Relaxed structures from a DFT study of an O vacancy near the interface of amorphous Al2O3 on amorphous In3GaZn2O8

They can include metastable forms and reference structures, such as a clean host or a free molecule. Learned potentials proposed many of the starting structures, and made any amorphous part.

A reaction's end (Al52Ga10HIn30O157Zn20, charge +1), relaxed in r2SCAN:
270
Lattice="11 0 0 0 11 0 0 0 26.1985" pbc="T T T"
O 7.575 9.406 0.232
O 0.383 10.003 0.212
In 8.268 3.468 0.388
In 2.597 3.674 0.601
O 5.557 7.085 0.575
Zn 6.978 0.178 0.783
Zn 3.677 0.27 0.755
O 9.249 5.137 0.992
Ga 5.755 5.199 1.017
O 6.021 3.131 1.12
In 3.503 7.39 1.124
In 9.432 9.065 1.077
O 1.355 7.671 1.189
O 3.881 5.147 1.402
In 0.121 5.967 1.42
Zn 0.089 2.388 1.616
O 9.224 2.2 1.701
O 3.303 9.62 1.738
O 3.316 1.982 1.88
Zn 1.369 9.676 1.965
O 1.068 3.945 2.274
O 5.874 0.07 2.396
O 9.452 7.449 2.4
O 0.886 0.758 2.568
O 8.865 10.491 2.559
O 6.539 5.58 2.731
Zn 8.467 5.694 2.689
In 5.356 2.076 2.763
O 3.994 7.198 3.182
Zn 4.126 5.116 3.403
Ga 10.334 0.079 3.496
Ga 2.365 1.524 3.458
Zn 8.888 2.7 3.518
O 0.57 6.474 3.629
O 0.233 9.408 3.608
In 4.302 9.436 3.565
O 7.178 1.938 3.926
O 9.439 4.48 4.01
Ga 10.188 7.7 4.109
In 7.277 10.685 4.139
O 4.709 3.456 4.185
O 6.159 8.914 4.233
O 3.589 0.363 4.256
In 0.642 4.398 4.322
Zn 2.326 7.078 4.259
In 6.386 6.855 4.534
O 10.047 1.479 4.615
O 2.659 5.25 4.814
O 1.78 2.545 4.885
O 8.519 7.106 4.997
O 2.932 8.692 5.175
Zn 1.166 9.464 5.339
In 6.318 2.859 5.608
O 8.832 10.165 5.579
O 6.822 4.972 5.68
O 10.823 8.087 5.89
Zn 4.316 0.518 6.031
O 6.36 0.52 6.002
In 8.934 5.003 6.042
In 3.137 3.866 6.193
O 5.138 6.903 6.242
O 0.085 4.815 6.325
In 9.13 1.044 6.483
Zn 1.168 1.563 6.513
O 4.527 2.38 6.644
O 8.129 2.964 6.769
In 8.843 8.409 6.819
O 1.215 10.632 6.817
Zn 0.359 6.556 7.054
In 3.851 8.23 7.065
Zn 5.83 5.463 7.313
O 10.623 1.869 7.572
O 9.321 6.438 7.642
O 4.297 10.283 7.572
O 2.098 2.844 7.729
O 1.742 7.762 7.855
O 7.124 8.79 7.948
In 6.395 10.808 8.028
O 4.143 4.719 8.101
Ga 0.857 9.469 8.164
O 8.308 0.597 8.42
In 3.975 2.567 8.722
O 10.108 9.184 8.76
In 7.735 2.813 8.861
O 5.912 1.739 9.022
In 0.349 3.079 9.047
O 6.773 4.891 8.965
O 4.332 7.975 9.156
Zn 8.614 5.643 9.255
O 9.419 3.9 9.686
In 3.836 10.085 9.739
Zn 2.216 7.539 9.802
In 6.497 8.101 9.793
O 1.715 9.694 9.791
O 3.214 1.066 9.938
In 4.742 5.303 10.06
In 9.247 0.164 10.197
O 5.958 10.113 10.239
Ga 10.078 8.137 10.341
O 1.724 3.88 10.375
O 8.448 7.233 10.421
O 10.812 1.458 10.45
Zn 1.459 0.501 10.623
O 0.46 7.004 10.631
O 4.536 3.333 10.781
O 7.925 1.775 10.913
Zn 5.947 1.929 11.06
O 3.149 6.392 11.071
O 5.961 6.6 11.224
O 9.786 9.594 11.526
Ga 2.848 2.915 11.555
In 9.269 3.051 11.822
In 1.324 5.48 11.88
O 3.583 9.503 11.9
Zn 7.824 6.45 12.196
Zn 5.413 10.394 12.217
O 2.068 1.395 12.275
In 4.437 7.502 12.388
O 10.78 4.176 12.502
O 7.931 4.568 12.646
O 5.458 1.186 12.78
O 2.75 4.215 12.839
O 6.022 8.781 12.945
O 9.979 1.554 13.331
Ga 9.816 9.045 13.332
O 8.53 7.72 13.494
Ga 0.822 1.509 13.582
In 2.39 9.473 13.624
O 0.507 8.477 13.785
O 3.268 7.538 14.028
O 0.818 5.835 14.122
Al 0.012 4.311 14.227
Al 7.278 4.288 14.243
Zn 3.642 4.571 14.377
O 5.553 4.679 14.364
O 1.287 0.012 14.534
Ga 6.002 1.454 14.496
O 7.504 2.537 14.625
O 1.005 2.945 14.707
In 7.055 8.766 14.677
O 9.245 10.038 14.806
Al 0.583 7.26 15.084
In 9.175 1.245 15.236
O 6.512 10.888 15.308
O 9.708 4.475 15.393
O 7.475 5.692 15.424
H 4.853 2.022 15.508
O 3.006 9.416 15.712
Al 5.694 5.713 15.922
O 5.574 7.608 15.861
Al 3.533 7.665 15.884
O 3.879 5.846 15.972
O 9.996 7.514 15.976
Al 9.063 6.006 16.092
Al 1.788 10.582 16.235
O 2.969 3.612 16.255
O 1.776 6.997 16.335
Al 1.295 2.667 16.464
Al 9.55 9.332 16.484
O 10.517 2.095 16.686
Al 2.302 5.291 16.741
O 2.202 1.19 16.789
O 7.742 8.89 16.765
Al 4.494 3.054 16.901
O 0.254 9.855 16.93
O 5.788 4.193 17.049
O 8.572 0.215 17.057
O 0.727 4.331 17.099
Al 6.822 10.642 17.061
Al 9.908 3.714 17.243
O 8.162 3.001 17.59
Al 6.266 8.046 17.552
O 5.417 9.72 17.562
O 9.019 5.282 17.707
O 3.83 7.746 17.907
Al 7.298 4.565 17.986
O 6.662 6.34 17.962
O 2.533 10.316 18.247
Al 8.238 1.444 18.327
O 4.318 2.07 18.299
O 2.577 5.293 18.488
Al 3.984 9.387 18.459
O 6.61 0.787 18.583
Al 2.705 1.189 18.594
Al 0.791 9.638 18.657
O 1.507 2.502 18.837
Al 2.678 6.948 19.005
O 10.292 3.496 19.127
Al 1.134 4.345 19.105
O 1.336 8.055 19.209
O 10.081 9.078 19.192
O 6.743 8.402 19.283
O 0.11 5.778 19.482
O 9.301 1.057 19.631
Al 10.947 1.866 19.597
O 0.583 0.108 19.671
Al 7.226 6.712 19.706
Al 5.269 1.508 19.755
O 7.502 4.701 19.803
Al 9.469 5.032 19.862
Al 10.644 7.451 19.921
O 8.931 6.786 20.084
O 3.54 0.852 20.218
O 4.494 9.259 20.227
Al 9.552 10.389 20.262
Al 6.378 9.676 20.447
O 3.416 6.742 20.591
O 6 2.766 20.875
O 1.856 4.256 20.901
O 5.93 6.326 20.895
O 8.024 10.02 21.007
O 5.788 0.309 21.098
O 0.479 1.873 21.324
Al 6.171 4.567 21.271
Al 4.798 7.66 21.39
Al 3.788 10.505 21.386
Al 0.88 0.149 21.541
O 9.862 4.606 21.575
O 0.144 7.453 21.639
O 2.097 9.87 21.567
Al 2.947 5.433 21.656
O 10.357 10.353 21.83
O 6.183 8.708 22.029
Al 1.408 3.064 22.111
Al 6.593 1.606 22.222
O 4.379 4.488 22.168
Al 1.705 8.122 22.407
Al 0.101 5.73 22.48
O 3.584 8.225 22.633
O 8.234 2.236 22.665
Al 7.633 9.499 22.655
O 7.207 4.779 22.793
O 1.866 6.252 22.789
Al 8.863 4.055 22.936
O 2.791 2.327 22.977
O 4.084 10.924 23.163
O 0.652 4.007 23.333
O 7.043 0.016 23.473
O 1.027 0.373 23.467
Al 4.184 3.303 23.463
O 8.987 8.819 23.546
Al 10.44 9.919 23.509
O 5.635 2.303 23.61
O 9.807 5.811 23.745
Al 2.697 0.763 23.839
O 0.77 8.76 23.893
O 5.02 6.394 23.986
Al 6.552 5.688 24.188
Al 4.134 7.836 24.238
Al 8.623 1.503 24.257
Al 5.456 10.741 24.298
Al 9.244 7.28 24.457
O 9.854 0.273 24.616
O 9.379 3.294 24.594
O 7.543 7.026 24.85
O 5.373 9.046 24.812
Al 0.102 3.793 24.962
O 4.041 3.312 25.248
Al 0.59 0.544 25.363
O 2.818 7.949 25.377
O 2.419 0.497 25.52
Al 5.723 2.525 25.54
O 6.582 4.526 25.528
O 7.489 1.728 25.62
Al 1.033 8.333 25.649
O 5.223 0.701 25.781
O 10.279 7.685 25.821
Al 6.544 8.148 25.812
O 0.546 2.277 25.861
O 1.035 4.905 25.966

A reaction's end (Al52Ga10HIn30O157Zn20, charge +1), relaxed in r2SCAN:
270
Lattice="11 0 0 0 11 0 0 0 26.1985" pbc="T T T"
O 7.559 9.437 0.235
O 0.356 10.031 0.212
In 8.24 3.491 0.407
In 2.581 3.705 0.625
O 5.536 7.118 0.579
Zn 6.956 0.205 0.788
Zn 3.637 0.297 0.756
Ga 5.742 5.236 1.029
O 9.233 5.155 1.005
O 6.004 3.155 1.127
In 3.477 7.419 1.129
In 9.412 9.078 1.087
O 1.327 7.698 1.183
O 3.869 5.176 1.415
In 0.105 5.988 1.432
Zn 0.072 2.397 1.627
O 9.204 2.215 1.703
O 3.288 9.646 1.744
O 3.306 2 1.889
Zn 1.351 9.692 1.967
O 1.053 3.958 2.278
O 5.87 0.09 2.408
O 9.456 7.461 2.413
O 0.879 0.769 2.574
O 8.866 10.499 2.573
O 6.529 5.61 2.742
Zn 8.462 5.707 2.711
In 5.35 2.094 2.777
O 3.972 7.228 3.182
Zn 4.138 5.149 3.418
Ga 10.333 0.08 3.516
Ga 2.36 1.529 3.466
Zn 8.889 2.714 3.527
O 0.58 6.49 3.636
O 0.242 9.418 3.627
In 4.299 9.45 3.572
O 7.177 1.953 3.933
O 9.443 4.494 4.022
Ga 10.198 7.713 4.125
O 4.717 3.482 4.197
O 6.163 8.922 4.222
In 7.278 10.695 4.151
O 3.588 0.377 4.272
In 0.652 4.415 4.331
Zn 2.331 7.097 4.293
O 10.05 1.493 4.615
In 6.407 6.876 4.564
O 2.671 5.266 4.83
O 1.787 2.561 4.886
O 8.535 7.123 5.015
O 2.956 8.708 5.208
Zn 1.183 9.471 5.357
In 6.333 2.875 5.618
O 8.849 10.171 5.582
O 6.84 4.989 5.691
O 10.843 8.093 5.906
Zn 4.325 0.53 6.05
O 6.361 0.51 6.004
In 8.953 5.007 6.064
In 3.157 3.869 6.195
O 0.104 4.831 6.33
O 5.164 6.932 6.276
In 9.152 1.051 6.488
Zn 1.191 1.568 6.514
O 4.554 2.394 6.656
O 8.139 2.966 6.775
In 8.867 8.42 6.843
O 1.223 10.641 6.834
Zn 0.383 6.566 7.075
In 3.878 8.259 7.109
Zn 5.853 5.478 7.33
O 10.643 1.904 7.555
O 4.3 10.321 7.619
O 2.137 2.827 7.731
O 9.345 6.444 7.659
O 1.776 7.769 7.874
O 7.154 8.796 7.987
In 6.414 10.811 8.038
O 4.167 4.729 8.117
Ga 0.899 9.473 8.186
O 8.338 0.585 8.412
In 4.009 2.593 8.743
O 10.152 9.177 8.787
In 7.757 2.797 8.873
O 5.929 1.729 9.026
O 6.807 4.88 8.967
In 0.388 3.053 9.065
O 4.362 8.016 9.204
Zn 8.644 5.627 9.271
O 9.452 3.879 9.681
Zn 2.275 7.535 9.823
O 1.773 9.713 9.803
In 3.89 10.136 9.807
In 6.542 8.141 9.857
O 3.244 1.142 10.047
In 4.803 5.293 10.074
In 9.261 0.109 10.192
Ga 10.14 8.087 10.348
O 6.003 10.155 10.284
O 10.817 1.423 10.439
O 1.825 3.784 10.372
O 8.492 7.216 10.437
O 0.526 6.952 10.622
Zn 1.455 0.468 10.666
O 4.65 3.339 10.829
O 7.955 1.729 10.899
Zn 5.991 1.849 11.095
O 3.209 6.369 11.087
O 6.012 6.592 11.245
O 9.819 9.543 11.532
Ga 2.942 2.766 11.553
In 9.312 2.99 11.807
In 1.43 5.372 11.855
O 3.635 9.524 11.93
Zn 7.871 6.419 12.21
O 2.057 1.305 12.328
In 4.485 7.529 12.383
Zn 5.448 10.451 12.369
O 10.847 4.103 12.454
O 8.021 4.534 12.633
O 5.399 1.254 12.848
O 2.861 4.1 12.824
H 5.409 4.007 12.898
O 6.1 8.787 12.92
O 9.965 1.506 13.338
Ga 9.848 8.967 13.322
Ga 0.797 1.459 13.616
O 8.556 7.648 13.552
In 2.415 9.494 13.625
O 0.562 8.413 13.73
O 5.57 4.286 13.812
O 3.32 7.563 14.022
O 0.934 5.722 14.068
Al 7.369 4.186 14.225
Al 0 4.269 14.185
Zn 3.654 4.436 14.44
O 7.487 2.468 14.642
O 1.248 10.954 14.563
Ga 5.726 1.613 14.693
O 0.978 2.911 14.716
In 7.079 8.844 14.698
O 9.274 9.973 14.803
Al 0.706 7.159 14.987
In 9.093 1.191 15.228
O 9.599 4.491 15.247
O 6.365 10.853 15.242
O 7.274 5.616 15.362
O 3.041 9.422 15.716
O 4.008 5.805 15.89
Al 8.949 6.031 15.947
O 10.135 7.368 15.856
Al 3.596 7.675 15.862
O 5.589 7.717 15.956
O 2.993 3.58 16.236
Al 1.785 10.543 16.247
Al 5.732 5.879 16.341
O 1.878 6.946 16.267
Al 9.672 9.089 16.36
Al 1.247 2.658 16.479
O 10.449 2.109 16.679
Al 2.355 5.252 16.712
O 7.984 8.55 16.686
O 2.099 1.161 16.821
Al 4.557 2.876 16.782
O 0.256 9.772 16.936
Al 6.511 0.051 16.998
O 8.299 0.277 17.009
O 0.699 4.355 17.035
O 5.754 4.17 17.092
Al 9.866 3.751 17.2
O 8.163 3.02 17.596
O 8.932 5.32 17.578
Al 6.467 8.182 17.555
O 5.513 9.782 17.645
O 6.572 6.36 17.943
O 3.817 7.739 17.893
Al 7.293 4.516 18
O 2.564 10.284 18.23
Al 8.201 1.464 18.319
O 4.204 2.055 18.291
Al 4.015 9.368 18.433
O 2.563 5.303 18.463
O 6.505 1.01 18.6
Al 2.598 1.17 18.627
Al 0.801 9.645 18.67
O 1.464 2.572 18.797
Al 2.666 6.956 18.988
O 10.239 3.534 19.104
Al 1.111 4.378 19.076
O 1.32 8.047 19.201
O 6.8 8.412 19.309
O 10.11 9.113 19.256
O 0.078 5.792 19.46
O 0.707 0.202 19.585
O 9.312 1.026 19.571
Al 10.923 1.904 19.552
Al 7.206 6.7 19.718
Al 5.161 1.585 19.773
O 7.485 4.731 19.796
Al 9.458 5.043 19.891
Al 10.637 7.465 19.923
O 8.916 6.793 20.068
O 4.485 9.262 20.217
O 3.451 0.897 20.27
Al 9.473 10.386 20.27
Al 6.338 9.687 20.457
O 3.386 6.754 20.588
O 5.935 2.806 20.907
O 1.818 4.288 20.899
O 5.896 6.34 20.889
O 7.965 10.082 21.038
O 5.723 0.332 21.083
O 0.44 1.907 21.291
Al 6.11 4.59 21.308
Al 4.763 7.671 21.395
Al 3.764 10.521 21.381
Al 0.889 0.186 21.476
O 2.071 9.87 21.543
O 9.839 4.62 21.59
O 0.124 7.455 21.641
Al 2.907 5.456 21.662
O 10.362 10.394 21.776
O 6.155 8.715 22.032
Al 1.365 3.089 22.102
Al 6.543 1.624 22.233
O 4.339 4.523 22.19
Al 1.679 8.145 22.405
Al 0.08 5.75 22.5
O 3.559 8.247 22.633
O 8.188 2.266 22.669
Al 7.583 9.527 22.68
O 7.173 4.814 22.804
O 1.844 6.276 22.807
Al 8.828 4.09 22.949
O 2.748 2.363 22.985
O 4.044 10.943 23.164
O 0.622 4.031 23.339
O 0.996 0.392 23.438
O 6.982 0.043 23.471
Al 4.141 3.332 23.482
O 8.977 8.87 23.522
Al 10.44 9.978 23.468
O 5.592 2.329 23.624
O 9.769 5.848 23.742
Al 2.657 0.79 23.827
O 0.743 8.792 23.883
O 4.998 6.426 23.99
Al 6.531 5.728 24.203
Al 4.106 7.864 24.242
Al 8.605 1.551 24.262
Al 5.407 10.773 24.309
Al 9.223 7.331 24.443
O 9.831 0.31 24.593
O 9.353 3.325 24.597
O 7.52 7.08 24.838
O 5.344 9.077 24.817
Al 0.082 3.811 24.973
O 4.013 3.343 25.266
Al 0.558 0.566 25.363
O 2.79 7.981 25.378
O 2.386 0.519 25.509
O 6.567 4.569 25.545
O 7.462 1.757 25.62
Al 5.693 2.548 25.552
Al 1.003 8.365 25.644
O 5.192 0.729 25.794
O 10.252 7.717 25.815
Al 6.519 8.185 25.819
O 0.511 2.293 25.865
O 1.015 4.924 25.974

A reaction's end (Al52Ga10HIn30O157Zn20, charge +1), relaxed in HSE06:
270
Lattice="11 0 0 0 11 0 0 0 26.1985" pbc="T T T"
O 7.572 9.396 0.232
O 0.378 9.997 0.208
In 8.276 3.471 0.383
In 2.626 3.68 0.612
O 5.543 7.101 0.551
Zn 3.674 0.272 0.749
Zn 6.963 0.164 0.769
O 9.271 5.122 1
Ga 5.766 5.226 1.01
O 6.045 3.138 1.106
In 3.5 7.398 1.113
In 9.418 9.044 1.076
O 1.351 7.648 1.163
O 3.899 5.149 1.399
In 0.137 5.945 1.414
Zn 0.101 2.382 1.601
O 9.231 2.218 1.699
O 3.302 9.617 1.743
O 3.326 1.982 1.886
Zn 1.366 9.668 1.954
O 1.08 3.944 2.273
O 5.884 0.087 2.396
O 9.47 7.444 2.397
O 0.894 0.763 2.573
O 8.876 10.464 2.567
In 5.39 2.083 2.739
O 6.549 5.619 2.72
Zn 8.484 5.687 2.692
O 3.97 7.199 3.16
Zn 4.134 5.101 3.404
Ga 10.346 0.07 3.482
Ga 2.379 1.517 3.465
Zn 8.899 2.671 3.527
O 0.577 6.461 3.62
O 0.248 9.406 3.611
In 4.28 9.414 3.574
O 7.183 1.921 3.94
O 9.444 4.461 4.014
Ga 10.202 7.694 4.102
In 7.273 10.679 4.145
O 4.741 3.435 4.155
O 6.147 8.916 4.205
O 3.555 0.323 4.275
In 0.65 4.395 4.312
Zn 2.334 7.051 4.263
In 6.415 6.868 4.54
O 10.041 1.438 4.625
O 2.679 5.223 4.826
O 1.782 2.543 4.885
O 8.526 7.109 4.989
O 2.932 8.663 5.191
Zn 1.176 9.458 5.351
In 6.31 2.858 5.596
O 8.79 10.164 5.617
O 6.834 4.966 5.673
O 10.815 8.086 5.882
Zn 4.33 0.517 6.03
O 6.355 0.519 6.012
In 8.94 4.982 6.031
In 3.099 3.859 6.231
O 5.169 6.915 6.238
O 0.089 4.829 6.293
In 9.122 1.038 6.496
Zn 1.146 1.567 6.519
O 4.518 2.393 6.635
O 8.1 2.948 6.772
In 8.846 8.397 6.819
O 1.171 10.633 6.828
Zn 0.345 6.56 7.046
In 3.864 8.213 7.064
Zn 5.83 5.45 7.301
O 10.591 1.956 7.53
O 9.304 6.413 7.624
O 4.322 10.257 7.564
O 2.099 2.821 7.76
O 1.748 7.751 7.848
O 7.149 8.793 7.967
In 6.414 10.8 8.023
O 4.141 4.708 8.099
Ga 0.858 9.45 8.166
O 8.319 0.595 8.448
In 3.989 2.546 8.72
O 10.119 9.137 8.748
In 7.736 2.81 8.859
O 5.926 1.737 9.027
O 6.762 4.882 8.966
In 0.334 3.048 9.073
O 4.352 7.955 9.139
Zn 8.602 5.631 9.248
O 9.404 3.882 9.707
In 3.851 10.053 9.714
Zn 2.182 7.54 9.806
In 6.492 8.094 9.786
O 1.737 9.67 9.778
O 3.256 1.025 9.914
In 4.724 5.31 10.047
In 9.231 0.188 10.24
O 5.95 10.09 10.242
Ga 10.051 8.135 10.34
O 10.849 1.398 10.403
O 1.684 3.899 10.385
O 8.431 7.219 10.424
Zn 1.513 0.489 10.622
O 0.435 7.012 10.656
O 4.508 3.341 10.767
O 7.93 1.791 10.936
Zn 5.929 1.927 11.061
O 3.133 6.394 11.057
O 5.932 6.606 11.216
O 9.747 9.59 11.525
Ga 2.825 2.973 11.562
In 9.231 3.086 11.856
In 1.294 5.495 11.886
O 3.555 9.498 11.908
Zn 7.79 6.469 12.212
Zn 5.388 10.378 12.214
O 2.071 1.443 12.262
In 4.407 7.506 12.374
O 10.777 4.159 12.514
O 7.922 4.586 12.688
O 5.481 1.171 12.784
O 2.747 4.266 12.844
O 5.978 8.768 12.972
O 9.996 1.573 13.34
Ga 9.798 9.051 13.337
O 8.495 7.751 13.507
Ga 0.84 1.526 13.585
In 2.387 9.455 13.642
O 0.492 8.493 13.796
O 3.27 7.533 14.033
O 0.775 5.855 14.096
Al 0.012 4.314 14.237
Al 7.28 4.281 14.284
Zn 3.652 4.559 14.393
O 5.559 4.66 14.408
O 1.323 0.025 14.525
Ga 6.012 1.445 14.499
O 7.514 2.526 14.635
O 1.015 2.958 14.719
In 7.018 8.769 14.688
O 9.256 10.061 14.806
Al 0.575 7.263 15.081
In 9.195 1.256 15.237
O 6.491 10.875 15.315
O 9.713 4.481 15.407
H 4.864 2.03 15.517
O 7.478 5.678 15.458
O 2.994 9.404 15.717
O 5.58 7.602 15.879
Al 3.525 7.656 15.89
Al 5.696 5.71 15.957
O 3.883 5.845 15.991
O 9.991 7.517 15.973
Al 9.067 6.006 16.108
Al 1.79 10.584 16.234
O 2.977 3.613 16.266
O 1.77 6.978 16.321
Al 1.298 2.672 16.48
Al 9.551 9.336 16.465
O 10.518 2.104 16.686
O 2.197 1.19 16.795
Al 2.308 5.289 16.756
O 7.747 8.902 16.762
Al 4.498 3.057 16.918
O 0.252 9.857 16.928
O 8.563 0.235 17.04
O 5.788 4.194 17.084
O 0.734 4.334 17.107
Al 6.825 10.646 17.062
Al 9.916 3.719 17.253
O 8.172 3.013 17.6
Al 6.281 8.05 17.559
O 5.428 9.715 17.574
O 9.031 5.286 17.722
O 3.816 7.747 17.907
Al 7.308 4.571 17.995
O 6.671 6.343 17.966
O 2.537 10.314 18.24
Al 8.242 1.45 18.32
O 4.317 2.062 18.303
O 2.575 5.297 18.499
Al 3.985 9.383 18.455
O 6.616 0.794 18.578
Al 2.702 1.184 18.598
Al 0.793 9.639 18.654
O 1.511 2.507 18.832
Al 2.676 6.951 19.014
O 10.302 3.499 19.133
Al 1.134 4.347 19.111
O 1.336 8.056 19.208
O 10.092 9.084 19.2
O 6.744 8.395 19.289
O 0.115 5.78 19.491
O 9.315 1.054 19.612
Al 10.957 1.867 19.593
O 0.602 0.116 19.662
Al 7.23 6.707 19.713
Al 5.271 1.505 19.756
O 7.505 4.708 19.809
Al 9.474 5.04 19.861
Al 10.648 7.455 19.924
O 8.937 6.79 20.078
O 3.544 0.845 20.215
O 4.495 9.258 20.223
Al 9.551 10.391 20.257
Al 6.373 9.676 20.442
O 3.422 6.74 20.595
O 6 2.767 20.878
O 1.862 4.257 20.905
O 5.933 6.324 20.9
O 8.022 10.025 20.995
O 5.793 0.311 21.09
O 0.491 1.873 21.317
Al 6.175 4.566 21.279
Al 4.803 7.658 21.394
Al 3.785 10.498 21.381
Al 0.884 0.149 21.531
O 9.863 4.611 21.573
O 0.147 7.455 21.638
O 2.096 9.869 21.564
Al 2.95 5.434 21.66
O 10.358 10.362 21.819
O 6.184 8.714 22.021
Al 1.407 3.068 22.111
Al 6.598 1.609 22.223
O 4.378 4.488 22.179
Al 1.704 8.123 22.404
Al 0.1 5.734 22.472
O 3.582 8.232 22.626
Al 7.629 9.511 22.642
O 8.234 2.25 22.669
O 7.207 4.784 22.799
O 1.864 6.254 22.783
Al 8.87 4.078 22.943
O 2.784 2.336 22.989
O 4.08 10.933 23.151
O 0.646 4.011 23.328
O 7.037 0.023 23.456
O 1.027 0.37 23.456
Al 4.186 3.298 23.467
O 8.984 8.831 23.528
Al 10.439 9.924 23.495
O 5.633 2.296 23.611
O 9.797 5.823 23.726
Al 2.692 0.763 23.829
O 0.764 8.763 23.886
O 5.029 6.42 23.97
Al 6.551 5.702 24.185
Al 4.133 7.853 24.232
Al 8.638 1.525 24.252
Al 5.454 10.76 24.28
Al 9.242 7.294 24.437
O 9.856 0.277 24.598
O 9.389 3.304 24.593
O 7.543 7.042 24.834
O 5.372 9.066 24.799
Al 0.12 3.769 24.959
Al 0.591 0.528 25.35
O 4.053 3.311 25.251
O 2.818 7.959 25.371
O 2.419 0.484 25.506
Al 5.733 2.524 25.536
O 6.592 4.556 25.537
O 7.497 1.74 25.607
Al 1.024 8.335 25.641
O 5.231 0.702 25.775
O 0.539 2.253 25.849
O 10.268 7.699 25.803
Al 6.537 8.156 25.79
O 1.053 4.867 25.971
